Relaxed structures from a DFT study of one O atom on free-standing monolayer h-BN with a single N vacancy; the relaxed defect's two sides differ

They can include metastable forms, forms that only their symmetry keeps from distorting, and reference structures, such as a clean host or a free molecule. Many lattices were held, and may come from another functional. Learned potentials proposed many of the starting structures, and made any amorphous part.

A sheet (36 B, 35 N and 1 O atoms, net moment 1 μB), relaxed in r2SCAN+rVV10:
72
Lattice="14.9898 0 0 -7.4949 12.9816 0 0 0 14" pbc="T T F"
B 13.715 0.736 6.666
N -1.232 2.16 7.041
N 5.009 12.97 7.04
B 11.265 0.709 7.14
N 11.257 2.156 7.127
B 12.514 2.872 7.14
B 1.288 0.717 7.231
N 1.253 2.136 7.19
N 8.76 2.155 7.237
B -0.008 2.873 7.162
B 2.508 2.87 7.241
B 10.014 2.874 7.197
N -2.482 4.318 7.234
N 10.009 4.319 7.231
B 6.264 9.376 7.228
N 3.766 10.813 7.248
N 6.272 10.829 7.181
B 7.519 11.509 7.226
B 5.004 11.554 7.157
O -7.439 12.949 7.22
N 2.515 12.973 7.237
B 3.769 0.715 7.293
B 6.265 0.714 7.3
B 8.764 0.713 7.259
N 3.759 2.152 7.274
N 6.26 2.155 7.283
B 5.013 2.877 7.277
B 7.513 2.876 7.26
N 0.014 4.315 7.252
N 2.51 4.311 7.262
N 5.011 4.318 7.269
N 7.51 4.319 7.255
B -1.236 5.038 7.262
B 1.26 5.036 7.276
B 3.76 5.038 7.272
B 6.262 5.04 7.263
B 8.762 5.038 7.252
B 11.26 5.036 7.251
N -3.732 6.482 7.287
N -1.233 6.482 7.303
N 1.265 6.48 7.305
N 3.764 6.482 7.281
N 6.262 6.484 7.26
N 8.759 6.484 7.268
B -2.482 7.201 7.308
B 0.016 7.202 7.315
B 2.514 7.204 7.298
B 5.013 7.207 7.265
B 7.511 7.203 7.262
B 10.01 7.2 7.285
N -4.981 8.647 7.3
N -2.483 8.646 7.329
N 0.016 8.646 7.33
N 2.517 8.647 7.302
N 5.017 8.653 7.251
N 7.512 8.651 7.257
B -3.729 9.364 7.321
B -1.232 9.366 7.334
B 1.266 9.368 7.315
B 3.764 9.374 7.27
B 8.761 9.361 7.279
N -6.228 10.815 7.282
N -3.731 10.809 7.326
N -1.233 10.81 7.334
N 1.266 10.81 7.305
B -4.972 11.526 7.302
B -2.478 11.53 7.327
B 0.019 11.532 7.315
B 2.515 11.534 7.262
N -4.984 12.969 7.289
N -2.484 12.973 7.315
N 0.016 12.974 7.299
